Relaxed structures from a DFT study of Rh on Mo's site in free-standing monolayer 2H-MoSe2

They can include metastable forms and reference structures, such as a clean host or a free molecule. Learned potentials proposed many of the starting structures, and made any amorphous part.

A slab (Mo35RhSe72, charge -1, net moment 2 μB), relaxed in HSE06:
108
Lattice="19.6876 0 0 -9.8438 17.05 0 0 0 19" pbc="T T F"
Se 7.997 15.984 7.647
Se 6.512 13.213 7.823
Se 4.854 16.083 7.823
Se 6.542 1.891 7.944
Se 9.831 1.893 7.908
Se 13.117 1.896 7.881
Se 16.434 1.928 7.873
Se 4.909 4.72 7.944
Se 8.193 4.73 7.916
Se 11.481 4.737 7.897
Se 14.771 4.747 7.895
Se -1.625 4.774 7.919
Se -3.277 7.588 7.904
Se 0.003 7.583 7.923
Se 3.276 7.572 7.919
Se 6.555 7.566 7.907
Se 9.843 7.573 7.896
Se 13.127 7.579 7.896
Se -4.911 10.418 7.904
Se -1.64 10.42 7.907
Se 1.63 10.412 7.901
Se 4.905 10.401 7.886
Se 8.201 10.411 7.881
Se 11.497 10.418 7.895
Se 3.248 13.242 7.87
Se -6.523 13.256 7.919
Se -3.276 13.261 7.923
Se -0.012 13.256 7.901
Se 9.887 13.268 7.872
Se -1.648 16.101 7.92
Se 1.616 16.097 7.886
Se 3.25 1.876 8.019
Se 1.64 4.738 7.952
Se -4.92 16.101 7.952
Se -0.019 1.872 8.062
Se -8.232 16.098 8.063
Mo 8.159 14.169 9.42
Mo 6.507 17.031 9.419
Mo 11.484 2.841 9.543
Mo 14.762 2.839 9.527
Mo 13.125 5.684 9.544
Mo 8.202 8.524 9.542
Mo 11.485 8.524 9.544
Mo 3.274 11.363 9.539
Mo 6.544 11.353 9.523
Mo 9.84 11.364 9.527
Mo 1.634 14.203 9.539
Mo 4.9 14.196 9.489
Mo 3.261 17.041 9.523
Mo 4.925 2.843 9.614
Mo 8.204 2.84 9.571
Mo -1.675 2.922 9.594
Mo -3.284 5.704 9.558
Mo 0.003 5.712 9.592
Mo 3.283 5.703 9.591
Mo 6.561 5.685 9.571
Mo 9.844 5.683 9.551
Mo -4.921 8.525 9.551
Mo -1.642 8.535 9.563
Mo 1.641 8.536 9.567
Mo 4.92 8.529 9.555
Mo -6.546 11.354 9.558
Mo -3.273 11.36 9.563
Mo 0 11.366 9.556
Mo -8.153 14.138 9.594
Mo -4.896 14.197 9.592
Mo -1.631 14.203 9.567
Mo -3.263 17.041 9.591
Mo 0.002 17.046 9.556
Mo 1.625 2.917 9.661
Mo -6.504 16.998 9.661
Rh 0.476 0.274 9.848
Se 8.338 16.18 10.923
Se 6.563 13.283 11.136
Se 4.941 16.092 11.136
Se 16.396 1.836 11.155
Se 6.583 1.893 11.239
Se 9.858 1.893 11.205
Se 13.13 1.883 11.179
Se 8.213 4.741 11.212
Se 11.488 4.733 11.194
Se 14.761 4.724 11.19
Se -1.665 4.796 11.245
Se 4.931 4.754 11.239
Se -3.29 7.59 11.209
Se -0.002 7.611 11.225
Se 3.289 7.608 11.223
Se 6.569 7.591 11.204
Se 9.843 7.582 11.194
Se 13.12 7.575 11.195
Se -4.916 10.405 11.209
Se -1.634 10.423 11.213
Se 1.646 10.434 11.206
Se 4.922 10.433 11.192
Se 8.196 10.429 11.179
Se 11.471 10.421 11.189
Se -6.524 13.21 11.244
Se -3.254 13.242 11.226
Se 0.016 13.258 11.207
Se 3.29 13.266 11.175
Se 9.788 13.28 11.155
Se -1.611 16.094 11.223
Se 1.652 16.095 11.193
Se 3.295 1.902 11.276
Se 1.651 4.817 11.275
Se -4.846 16.071 11.276
Se -0.025 2.068 11.353
Se -8.066 15.994 11.353

A slab (Mo35RhSe72, charge -1, net moment 4 μB), relaxed in HSE06:
108
Lattice="19.6876 0 0 -9.8438 17.05 0 0 0 19" pbc="T T F"
Se -1.641 4.82 7.802
Se 1.639 4.762 7.846
Se 0.002 7.603 7.85
Se 3.281 7.585 7.849
Se -4.918 10.418 7.847
Se -1.641 10.425 7.847
Se 1.634 10.422 7.846
Se 4.913 10.414 7.849
Se -6.53 13.239 7.846
Se 6.533 13.25 7.834
Se -3.268 13.254 7.847
Se -0.004 13.257 7.846
Se -8.117 16.043 7.824
Se -4.889 16.092 7.846
Se -1.635 16.099 7.848
Se 1.625 16.095 7.849
Se 4.858 16.059 7.799
Se -0.023 1.92 7.894
Se 3.282 1.891 7.86
Se 6.567 1.895 7.852
Se 9.848 1.893 7.85
Se 13.134 1.885 7.854
Se 16.444 1.869 7.896
Se 4.921 4.737 7.855
Se 8.206 4.736 7.852
Se 11.491 4.732 7.854
Se 14.774 4.733 7.853
Se -3.287 7.597 7.851
Se 6.563 7.578 7.852
Se 9.845 7.577 7.852
Se 13.125 7.577 7.85
Se 8.198 10.422 7.854
Se 11.483 10.418 7.852
Se 3.262 13.246 7.851
Se 9.849 13.271 7.859
Se 8.218 16.129 7.925
Rh 0.377 0.11 9.502
Mo 4.928 2.84 9.501
Mo 8.208 2.841 9.5
Mo 11.488 2.833 9.5
Mo 14.763 2.843 9.5
Mo 1.65 2.888 9.501
Mo -1.634 3.012 9.501
Mo -3.276 5.708 9.5
Mo -0.008 5.719 9.501
Mo 3.28 5.697 9.501
Mo 6.564 5.684 9.5
Mo 9.847 5.682 9.5
Mo 13.132 5.685 9.5
Mo -4.926 8.533 9.5
Mo -1.642 8.542 9.5
Mo 1.642 8.538 9.5
Mo 4.92 8.525 9.5
Mo 8.203 8.524 9.5
Mo 11.486 8.523 9.5
Mo -6.552 11.357 9.5
Mo -3.277 11.366 9.5
Mo -0.004 11.368 9.5
Mo 3.269 11.356 9.5
Mo 6.544 11.361 9.5
Mo 9.844 11.365 9.5
Mo -8.157 14.171 9.501
Mo -4.897 14.197 9.501
Mo -1.636 14.204 9.5
Mo 1.625 14.2 9.5
Mo 4.893 14.196 9.5
Mo 8.155 14.153 9.5
Mo -6.519 17.02 9.501
Mo -3.265 17.046 9.501
Mo -0.005 17.048 9.5
Mo 3.265 17.027 9.5
Mo 6.417 16.953 9.5
Se -0.023 1.921 11.108
Se 3.283 1.891 11.142
Se 6.568 1.895 11.149
Se 13.134 1.885 11.147
Se 16.443 1.868 11.105
Se 4.921 4.737 11.147
Se 8.206 4.736 11.149
Se 11.491 4.732 11.146
Se 14.774 4.733 11.148
Se 6.563 7.578 11.149
Se 9.845 7.577 11.149
Se 8.198 10.422 11.146
Se 11.483 10.418 11.149
Se 3.262 13.246 11.149
Se 9.848 13.271 11.141
Se 8.219 16.13 11.073
Se 9.848 1.893 11.15
Se -1.642 4.82 11.199
Se 1.639 4.763 11.155
Se -3.287 7.597 11.15
Se 0.002 7.604 11.151
Se 3.281 7.585 11.152
Se 13.125 7.576 11.15
Se -4.918 10.418 11.153
Se -1.641 10.425 11.154
Se 1.634 10.422 11.154
Se 4.913 10.415 11.152
Se -6.53 13.239 11.155
Se 6.533 13.25 11.166
Se -3.268 13.254 11.154
Se -0.004 13.257 11.154
Se -8.116 16.043 11.179
Se -4.888 16.091 11.155
Se -1.634 16.099 11.153
Se 1.625 16.095 11.151
Se 4.858 16.059 11.201

A slab (Mo35RhSe72, charge -1), relaxed in HSE06:
108
Lattice="19.6876 0 0 -9.8438 17.05 0 0 0 19" pbc="T T F"
Se 7.997 15.984 7.648
Se 6.511 13.213 7.825
Se 4.853 16.082 7.825
Se 6.544 1.892 7.945
Se 9.831 1.893 7.909
Se 13.115 1.895 7.881
Se 16.432 1.928 7.872
Se 4.91 4.721 7.945
Se 8.193 4.73 7.917
Se 11.48 4.737 7.898
Se 14.769 4.745 7.896
Se -1.626 4.772 7.919
Se -3.279 7.586 7.905
Se 0.002 7.583 7.923
Se 3.276 7.574 7.92
Se 6.555 7.567 7.909
Se 9.842 7.573 7.898
Se 13.126 7.578 7.897
Se -4.914 10.418 7.906
Se -1.642 10.419 7.908
Se 1.629 10.412 7.903
Se 4.904 10.401 7.887
Se 8.199 10.41 7.881
Se 11.494 10.418 7.896
Se 3.247 13.241 7.871
Se -6.524 13.256 7.92
Se -3.276 13.26 7.924
Se -0.013 13.255 7.903
Se 9.886 13.267 7.872
Se -1.647 16.1 7.921
Se 1.616 16.096 7.888
Se 3.252 1.877 8.018
Se 1.642 4.743 7.95
Se -4.915 16.1 7.951
Se -0.014 1.882 8.055
Se -8.221 16.097 8.057
Mo 8.159 14.173 9.421
Mo 6.51 17.029 9.42
Mo 11.484 2.84 9.544
Mo 14.759 2.836 9.528
Mo 13.124 5.684 9.545
Mo 8.202 8.525 9.544
Mo 11.484 8.524 9.545
Mo 3.272 11.363 9.541
Mo 6.544 11.352 9.524
Mo 9.836 11.364 9.528
Mo 1.633 14.202 9.541
Mo 4.898 14.195 9.491
Mo 3.259 17.041 9.525
Mo 4.927 2.844 9.614
Mo 8.204 2.84 9.572
Mo -1.677 2.915 9.59
Mo -3.285 5.7 9.559
Mo 0.003 5.712 9.591
Mo 3.284 5.704 9.591
Mo 6.561 5.685 9.572
Mo 9.844 5.683 9.552
Mo -4.923 8.524 9.553
Mo -1.644 8.534 9.564
Mo 1.64 8.535 9.568
Mo 4.919 8.529 9.557
Mo -6.549 11.355 9.559
Mo -3.275 11.359 9.564
Mo -0.002 11.365 9.557
Mo -8.158 14.14 9.59
Mo -4.895 14.197 9.592
Mo -1.632 14.202 9.568
Mo -3.262 17.041 9.592
Mo 0.002 17.045 9.558
Mo 1.624 2.922 9.659
Mo -6.5 16.995 9.659
Rh 0.497 0.287 9.838
Se 8.352 16.189 10.906
Se 6.562 13.282 11.137
Se 4.94 16.092 11.137
Se 16.397 1.839 11.156
Se 6.583 1.893 11.24
Se 9.858 1.892 11.206
Se 13.128 1.882 11.181
Se 8.212 4.741 11.213
Se 11.488 4.733 11.196
Se 14.759 4.721 11.19
Se -1.664 4.79 11.241
Se 4.931 4.755 11.24
Se -3.291 7.588 11.209
Se -0.004 7.609 11.226
Se 3.289 7.608 11.224
Se 6.568 7.591 11.206
Se 9.843 7.582 11.196
Se 13.119 7.574 11.197
Se -4.918 10.405 11.21
Se -1.636 10.421 11.215
Se 1.645 10.433 11.208
Se 4.92 10.433 11.195
Se 8.194 10.428 11.181
Se 11.468 10.421 11.19
Se -6.528 13.214 11.242
Se -3.255 13.241 11.227
Se 0.014 13.257 11.208
Se 3.288 13.265 11.178
Se 9.791 13.28 11.157
Se -1.611 16.094 11.225
Se 1.652 16.094 11.195
Se 3.295 1.902 11.273
Se 1.651 4.819 11.275
Se -4.844 16.07 11.276
Se -0.022 2.071 11.352
Se -8.062 15.995 11.352

A slab (Mo35RhSe72, charge -2, net moment 1 μB), relaxed in r2SCAN+rVV10:
108
Lattice="19.822 0 0 -9.911 17.1663 0 0 0 19" pbc="T T F"
Se 8.074 16.127 7.632
Se 16.517 1.954 7.839
Se 3.275 13.333 7.84
Se 6.568 13.317 7.799
Se 9.957 13.369 7.847
Se 4.89 16.2 7.792
Se 6.584 1.899 7.919
Se 9.893 1.904 7.88
Se 13.195 1.908 7.852
Se 4.937 4.746 7.918
Se -1.642 4.807 7.876
Se 1.642 4.757 7.922
Se 8.245 4.762 7.89
Se 11.556 4.772 7.87
Se 14.867 4.786 7.87
Se -3.299 7.641 7.873
Se 0.003 7.628 7.896
Se 3.297 7.62 7.891
Se 6.598 7.62 7.881
Se 9.908 7.63 7.871
Se 13.215 7.635 7.869
Se -4.94 10.488 7.874
Se -1.646 10.487 7.877
Se 1.644 10.48 7.871
Se 4.941 10.476 7.858
Se 8.258 10.489 7.854
Se 11.574 10.495 7.869
Se -6.555 13.341 7.891
Se -3.288 13.345 7.894
Se -0.007 13.342 7.872
Se -4.934 16.2 7.924
Se -1.652 16.205 7.891
Se 1.628 16.203 7.855
Se 3.266 1.875 7.999
Se -8.244 16.19 8.03
Se -0.053 1.846 8.068
Mo 16.452 0.006 9.399
Mo 8.228 14.296 9.394
Mo 11.554 2.86 9.521
Mo 14.845 2.861 9.505
Mo -3.299 5.749 9.535
Mo 6.601 5.723 9.55
Mo 9.908 5.725 9.53
Mo 13.21 5.73 9.523
Mo -4.953 8.586 9.529
Mo -1.653 8.593 9.54
Mo 1.653 8.592 9.544
Mo 4.951 8.588 9.534
Mo 8.256 8.587 9.522
Mo 11.562 8.588 9.524
Mo -6.583 11.431 9.537
Mo -3.288 11.433 9.541
Mo 0.004 11.44 9.533
Mo 3.297 11.441 9.516
Mo 6.591 11.439 9.501
Mo 9.906 11.45 9.507
Mo -1.634 14.294 9.546
Mo 1.647 14.298 9.516
Mo 4.935 14.298 9.465
Mo 3.278 17.15 9.5
Mo 0.004 17.157 9.534
Mo 1.616 2.934 9.639
Mo 4.955 2.856 9.595
Mo 8.256 2.856 9.55
Mo 18.078 2.965 9.57
Mo -0.003 5.741 9.57
Mo 3.298 5.736 9.568
Mo -8.193 14.22 9.576
Mo -4.914 14.286 9.574
Mo -6.522 17.086 9.648
Mo -3.274 17.15 9.572
Rh 0.598 0.278 9.819
Se 8.435 16.341 10.861
Se 16.48 1.859 11.146
Se 6.619 13.39 11.113
Se 9.857 13.384 11.141
Se 4.976 16.207 11.12
Se 6.625 1.902 11.226
Se 9.922 1.903 11.19
Se 13.208 1.894 11.163
Se -1.682 4.828 11.242
Se 4.957 4.782 11.223
Se 8.264 4.773 11.197
Se 11.564 4.768 11.179
Se 14.859 4.762 11.172
Se -3.312 7.643 11.194
Se 6.61 7.644 11.189
Se 9.909 7.638 11.179
Se 13.21 7.632 11.181
Se -0.003 7.656 11.207
Se 3.309 7.655 11.207
Se -4.944 10.475 11.195
Se -1.64 10.49 11.199
Se 1.66 10.502 11.191
Se 4.957 10.508 11.177
Se 8.252 10.507 11.165
Se 11.549 10.499 11.175
Se -6.555 13.293 11.233
Se -3.264 13.324 11.213
Se 0.022 13.343 11.192
Se 3.317 13.357 11.159
Se -1.612 16.197 11.211
Se 1.665 16.201 11.179
Se 3.309 1.905 11.259
Se -0.051 2.059 11.322
Se 1.653 4.837 11.261
Se -4.856 16.168 11.27
Se -8.077 16.075 11.368

A slab (Mo35RhSe72, charge -2, net moment 1 μB), relaxed in r2SCAN+rVV10:
108
Lattice="19.822 0 0 -9.911 17.1663 0 0 0 19" pbc="T T F"
Se 3.331 1.921 7.844
Se 6.62 1.906 7.849
Se 9.911 1.909 7.845
Se 13.201 1.906 7.85
Se 16.489 1.922 7.843
Se -1.648 4.76 7.832
Se 1.647 4.761 7.831
Se 4.957 4.784 7.848
Se 8.259 4.776 7.847
Se 11.562 4.777 7.847
Se 14.864 4.784 7.848
Se -3.298 7.629 7.843
Se 3.298 7.629 7.843
Se 6.607 7.642 7.845
Se 9.911 7.644 7.847
Se 13.214 7.642 7.845
Se -4.944 10.488 7.842
Se -1.646 10.481 7.841
Se 1.646 10.481 7.841
Se 4.944 10.488 7.843
Se 8.258 10.512 7.847
Se 11.563 10.512 7.847
Se -6.572 13.343 7.832
Se -3.283 13.339 7.844
Se 0 13.338 7.84
Se 3.284 13.34 7.844
Se 6.572 13.344 7.833
Se -4.889 16.192 7.814
Se -1.633 16.203 7.839
Se 1.634 16.203 7.839
Se 4.89 16.193 7.815
Se 0 7.617 7.851
Se 9.911 13.393 7.863
Se -8.151 16.221 7.855
Se 8.152 16.223 7.856
Se 0 1.777 7.956
Mo 3.466 0.028 9.5
Mo 16.356 0.031 9.5
Mo 1.713 2.894 9.503
Mo 4.973 2.877 9.501
Mo 8.267 2.866 9.501
Mo 11.554 2.866 9.501
Mo 14.848 2.878 9.501
Mo 18.106 2.892 9.503
Mo -3.291 5.733 9.501
Mo 0 5.706 9.502
Mo 3.291 5.733 9.501
Mo 6.61 5.737 9.501
Mo 9.911 5.733 9.501
Mo 13.211 5.737 9.501
Mo -4.949 8.586 9.501
Mo -1.651 8.582 9.501
Mo 1.651 8.582 9.501
Mo 4.949 8.587 9.501
Mo 8.257 8.601 9.5
Mo 11.564 8.601 9.5
Mo -6.588 11.446 9.5
Mo -3.29 11.435 9.5
Mo 0 11.435 9.501
Mo 3.29 11.435 9.501
Mo 6.588 11.446 9.5
Mo 9.911 11.467 9.499
Mo -8.177 14.308 9.498
Mo -4.925 14.298 9.5
Mo -1.637 14.297 9.5
Mo 1.637 14.297 9.501
Mo 4.926 14.299 9.5
Mo 8.177 14.308 9.498
Rh 9.912 16.621 9.495
Mo -3.273 17.144 9.5
Mo 3.273 17.144 9.501
Mo 0 17.161 9.501
Se 0 1.785 11.056
Se 9.911 13.394 11.134
Se -8.155 16.223 11.14
Se 8.156 16.225 11.14
Se 3.333 1.919 11.159
Se 6.621 1.906 11.152
Se 9.911 1.909 11.157
Se 13.2 1.906 11.152
Se 16.487 1.92 11.16
Se -1.649 4.761 11.173
Se 1.648 4.762 11.173
Se 4.957 4.784 11.155
Se 8.259 4.776 11.155
Se 11.562 4.777 11.155
Se 14.864 4.784 11.155
Se -3.299 7.63 11.16
Se 0 7.618 11.152
Se 3.299 7.63 11.16
Se 6.607 7.642 11.156
Se 9.911 7.645 11.154
Se 13.214 7.642 11.156
Se -4.944 10.488 11.158
Se -1.646 10.482 11.161
Se 1.646 10.482 11.161
Se 4.945 10.489 11.158
Se 8.259 10.512 11.153
Se 11.563 10.512 11.153
Se -6.573 13.344 11.166
Se -3.284 13.34 11.156
Se 0 13.338 11.161
Se 3.284 13.34 11.156
Se 6.574 13.345 11.167
Se -4.89 16.192 11.186
Se -1.633 16.202 11.162
Se 1.634 16.203 11.162
Se 4.891 16.193 11.185

A slab (Mo35RhSe72, charge -2, net moment 3 μB), relaxed in r2SCAN+rVV10:
108
Lattice="19.822 0 0 -9.911 17.1663 0 0 0 19" pbc="T T F"
Se 8.034 16.085 7.618
Se 6.544 13.298 7.805
Se 4.836 16.157 7.771
Se 6.596 1.905 7.925
Se 9.91 1.903 7.89
Se 13.227 1.9 7.869
Se 16.6 1.908 7.898
Se -1.629 4.839 7.875
Se 1.649 4.767 7.937
Se 4.946 4.755 7.926
Se 8.258 4.763 7.899
Se 11.574 4.765 7.885
Se 14.891 4.77 7.883
Se -3.3 7.647 7.891
Se 0.005 7.644 7.907
Se 3.298 7.626 7.899
Se 6.605 7.622 7.891
Se 9.917 7.628 7.882
Se 13.223 7.63 7.882
Se -4.947 10.496 7.887
Se -1.654 10.494 7.888
Se 1.635 10.482 7.882
Se 4.934 10.471 7.869
Se 8.259 10.491 7.868
Se 11.573 10.497 7.881
Se -0.019 13.342 7.882
Se 3.253 13.317 7.851
Se -6.569 13.354 7.908
Se -3.297 13.352 7.904
Se 9.956 13.376 7.862
Se -4.945 16.212 7.936
Se -1.658 16.208 7.899
Se 1.617 16.199 7.869
Se 3.282 1.889 7.998
Se -8.26 16.21 8.028
Se -0.035 1.854 8.079
Mo 8.2 14.265 9.408
Mo 6.477 17.046 9.406
Mo 11.575 2.851 9.533
Mo 14.878 2.852 9.518
Mo 9.921 5.722 9.541
Mo 13.23 5.721 9.536
Mo -4.955 8.593 9.543
Mo 4.953 8.586 9.545
Mo 8.264 8.588 9.533
Mo 11.569 8.586 9.536
Mo -6.592 11.439 9.548
Mo -0.006 11.444 9.546
Mo 3.286 11.432 9.53
Mo 6.581 11.429 9.515
Mo 9.909 11.453 9.52
Mo 1.633 14.291 9.53
Mo 4.908 14.282 9.477
Mo 3.277 17.137 9.513
Mo -0.002 17.159 9.546
Mo 1.655 2.933 9.65
Mo 4.967 2.862 9.599
Mo 8.271 2.858 9.558
Mo -1.646 3.039 9.598
Mo 3.305 5.746 9.577
Mo 6.612 5.725 9.558
Mo -3.292 5.751 9.552
Mo -0.002 5.765 9.584
Mo -1.652 8.603 9.554
Mo 1.654 8.6 9.556
Mo -3.296 11.441 9.553
Mo -8.204 14.26 9.587
Mo -4.923 14.295 9.583
Mo -1.644 14.299 9.557
Mo -3.278 17.157 9.579
Mo -6.535 17.116 9.655
Rh 0.54 0.245 9.834
Se 8.398 16.311 10.868
Se 16.549 1.813 11.115
Se 6.595 13.373 11.132
Se 6.635 1.908 11.232
Se 9.934 1.903 11.201
Se 13.239 1.885 11.174
Se 14.879 4.746 11.187
Se 4.967 4.788 11.23
Se 8.275 4.774 11.205
Se 11.58 4.761 11.188
Se 6.617 7.644 11.199
Se 9.917 7.635 11.19
Se 13.216 7.627 11.193
Se -3.313 7.653 11.206
Se 0.002 7.674 11.223
Se 3.312 7.658 11.218
Se -4.951 10.484 11.207
Se -1.649 10.498 11.213
Se 1.651 10.504 11.206
Se 4.95 10.501 11.191
Se 8.253 10.508 11.175
Se 11.549 10.5 11.187
Se -6.568 13.307 11.237
Se -3.275 13.333 11.224
Se 0.008 13.345 11.206
Se 3.296 13.342 11.174
Se 9.855 13.39 11.151
Se -1.622 16.202 11.221
Se 1.653 16.198 11.19
Se 4.937 16.167 11.165
Se 3.33 1.916 11.273
Se -0.016 2.058 11.331
Se 1.664 4.846 11.267
Se -1.666 4.875 11.283
Se -4.868 16.182 11.273
Se -8.091 16.096 11.382

A slab (Mo35RhSe72, charge -2, net moment 1 μB), relaxed in r2SCAN+rVV10:
108
Lattice="19.822 0 0 -9.911 17.1663 0 0 0 19" pbc="T T F"
Se 6.612 1.903 7.848
Se 9.911 1.906 7.844
Se 13.211 1.903 7.848
Se -1.642 4.8 7.809
Se 1.641 4.797 7.811
Se 4.948 4.777 7.85
Se 8.256 4.769 7.848
Se 11.566 4.769 7.848
Se 14.875 4.776 7.85
Se -3.301 7.639 7.843
Se 0 7.64 7.849
Se 3.3 7.638 7.843
Se 6.604 7.633 7.846
Se 9.911 7.634 7.847
Se 13.217 7.633 7.845
Se -4.948 10.491 7.842
Se -1.648 10.491 7.84
Se 1.646 10.491 7.84
Se 4.947 10.49 7.842
Se 8.255 10.496 7.848
Se 11.566 10.497 7.848
Se -6.583 13.346 7.834
Se -3.288 13.341 7.845
Se -0.001 13.345 7.839
Se 3.285 13.34 7.844
Se 6.581 13.345 7.835
Se 9.91 13.36 7.847
Se -4.905 16.186 7.809
Se -1.641 16.205 7.842
Se 1.639 16.205 7.842
Se 4.901 16.183 7.807
Se 3.312 1.908 7.854
Se 16.514 1.905 7.857
Se -8.201 16.213 7.875
Se 8.196 16.209 7.873
Se -0.001 1.802 7.985
Mo 4.963 2.867 9.501
Mo 8.263 2.859 9.501
Mo 11.559 2.858 9.5
Mo 14.859 2.866 9.5
Mo -1.703 2.965 9.5
Mo 1.709 2.957 9.5
Mo -3.282 5.741 9.501
Mo -0.001 5.731 9.501
Mo 3.282 5.74 9.501
Mo 6.605 5.728 9.501
Mo 9.911 5.724 9.501
Mo 13.218 5.728 9.501
Mo -4.952 8.588 9.501
Mo -1.653 8.594 9.501
Mo 1.652 8.594 9.501
Mo 4.951 8.588 9.501
Mo 8.256 8.587 9.5
Mo 11.566 8.587 9.5
Mo -6.59 11.448 9.5
Mo -3.294 11.437 9.501
Mo -0.001 11.444 9.501
Mo 3.292 11.437 9.501
Mo 6.589 11.446 9.5
Mo 9.91 11.45 9.5
Mo -8.223 14.253 9.5
Mo -4.931 14.301 9.5
Mo -1.64 14.298 9.501
Mo 1.638 14.298 9.501
Mo 4.927 14.3 9.5
Mo 8.222 14.252 9.5
Rh 9.906 16.945 9.5
Mo -3.289 17.143 9.501
Mo 3.287 17.143 9.5
Mo -6.464 17.16 9.5
Mo -0.001 17.161 9.501
Mo 6.46 17.151 9.499
Se -0.001 1.797 11.014
Se 3.312 1.907 11.147
Se 16.514 1.904 11.143
Se -8.202 16.213 11.123
Se 8.196 16.21 11.125
Se 6.612 1.903 11.153
Se 9.911 1.906 11.157
Se 13.211 1.903 11.153
Se -1.643 4.8 11.193
Se 1.642 4.797 11.191
Se 4.948 4.777 11.152
Se 8.256 4.769 11.154
Se 11.566 4.768 11.153
Se 14.874 4.775 11.151
Se -3.302 7.639 11.159
Se 0 7.64 11.154
Se 3.3 7.638 11.159
Se 6.605 7.633 11.156
Se 9.911 7.634 11.154
Se 13.217 7.633 11.156
Se -4.949 10.491 11.159
Se -1.648 10.491 11.162
Se 1.646 10.491 11.161
Se 4.947 10.49 11.159
Se 8.255 10.497 11.153
Se 11.566 10.497 11.153
Se -6.583 13.346 11.167
Se -3.288 13.341 11.157
Se -0.001 13.345 11.162
Se 3.286 13.34 11.157
Se 6.58 13.345 11.166
Se 9.91 13.36 11.153
Se -4.905 16.186 11.191
Se -1.641 16.205 11.159
Se 1.639 16.205 11.159
Se 4.901 16.184 11.193

A slab (Mo35RhSe72, charge -2, net moment 5 μB), relaxed in r2SCAN+rVV10:
108
Lattice="19.822 0 0 -9.911 17.1663 0 0 0 19" pbc="T T F"
Se 6.606 1.903 7.847
Se 9.914 1.906 7.844
Se 13.227 1.898 7.848
Se 1.649 4.798 7.84
Se 4.952 4.769 7.846
Se 8.261 4.769 7.845
Se 11.57 4.766 7.848
Se 14.876 4.765 7.847
Se -1.653 4.861 7.794
Se -3.304 7.647 7.841
Se 3.302 7.636 7.839
Se 6.608 7.632 7.844
Se 9.913 7.635 7.847
Se 13.218 7.63 7.844
Se 0.004 7.658 7.84
Se -4.94 10.481 7.841
Se -1.646 10.494 7.837
Se 1.645 10.492 7.837
Se 4.942 10.481 7.843
Se 8.258 10.504 7.848
Se 11.565 10.499 7.846
Se -6.529 13.304 7.794
Se -3.278 13.34 7.84
Se -0.002 13.345 7.837
Se 3.277 13.336 7.843
Se 6.543 13.321 7.799
Se -4.932 16.194 7.84
Se -1.648 16.207 7.84
Se 1.637 16.205 7.843
Se 4.898 16.171 7.799
Se 3.295 1.902 7.852
Se 16.561 1.881 7.885
Se -0.033 1.979 7.854
Se 9.909 13.399 7.885
Se -8.215 16.148 7.856
Se 8.28 16.223 7.931
Rh 0.357 0.208 9.499
Mo 1.649 2.912 9.499
Mo 4.954 2.861 9.499
Mo 8.261 2.86 9.499
Mo 11.568 2.854 9.5
Mo 14.87 2.862 9.5
Mo -1.649 3.045 9.5
Mo -3.295 5.75 9.5
Mo 3.301 5.739 9.499
Mo 6.608 5.724 9.499
Mo 9.914 5.723 9.5
Mo 13.223 5.724 9.5
Mo -0.01 5.764 9.5
Mo -4.95 8.586 9.5
Mo -1.65 8.6 9.5
Mo 1.654 8.597 9.499
Mo 4.95 8.579 9.499
Mo 8.257 8.59 9.5
Mo 11.569 8.588 9.5
Mo -6.58 11.437 9.5
Mo -3.288 11.437 9.5
Mo -0.002 11.443 9.5
Mo 3.286 11.432 9.5
Mo 6.58 11.44 9.5
Mo 9.914 11.445 9.5
Mo -8.101 14.214 9.5
Mo 8.117 14.235 9.5
Mo -4.925 14.275 9.5
Mo -1.639 14.3 9.5
Mo 1.633 14.295 9.5
Mo 4.92 14.284 9.5
Mo -6.564 17.138 9.499
Mo 3.288 17.144 9.5
Mo 6.477 17.077 9.5
Mo -3.291 17.154 9.499
Mo -0.007 17.163 9.5
Se 3.295 1.902 11.146
Se 16.561 1.881 11.115
Se -0.032 1.979 11.145
Se 9.909 13.399 11.115
Se -8.214 16.148 11.143
Se 8.282 16.224 11.067
Se 6.605 1.903 11.151
Se 9.913 1.906 11.155
Se 13.226 1.898 11.152
Se 1.649 4.798 11.158
Se 4.952 4.769 11.152
Se 8.26 4.768 11.154
Se 11.569 4.766 11.152
Se 14.876 4.765 11.154
Se -1.653 4.861 11.206
Se -3.304 7.647 11.158
Se 3.302 7.636 11.159
Se 6.608 7.632 11.155
Se 9.913 7.635 11.152
Se 13.218 7.63 11.156
Se 0.004 7.657 11.159
Se -4.94 10.481 11.158
Se -1.646 10.494 11.163
Se 1.645 10.492 11.162
Se 4.942 10.48 11.157
Se 8.258 10.504 11.152
Se 11.565 10.499 11.154
Se -6.529 13.304 11.206
Se -3.278 13.341 11.159
Se -0.002 13.345 11.162
Se 3.277 13.335 11.156
Se 6.543 13.321 11.2
Se -4.932 16.194 11.159
Se -1.648 16.207 11.159
Se 1.637 16.205 11.157
Se 4.899 16.171 11.2
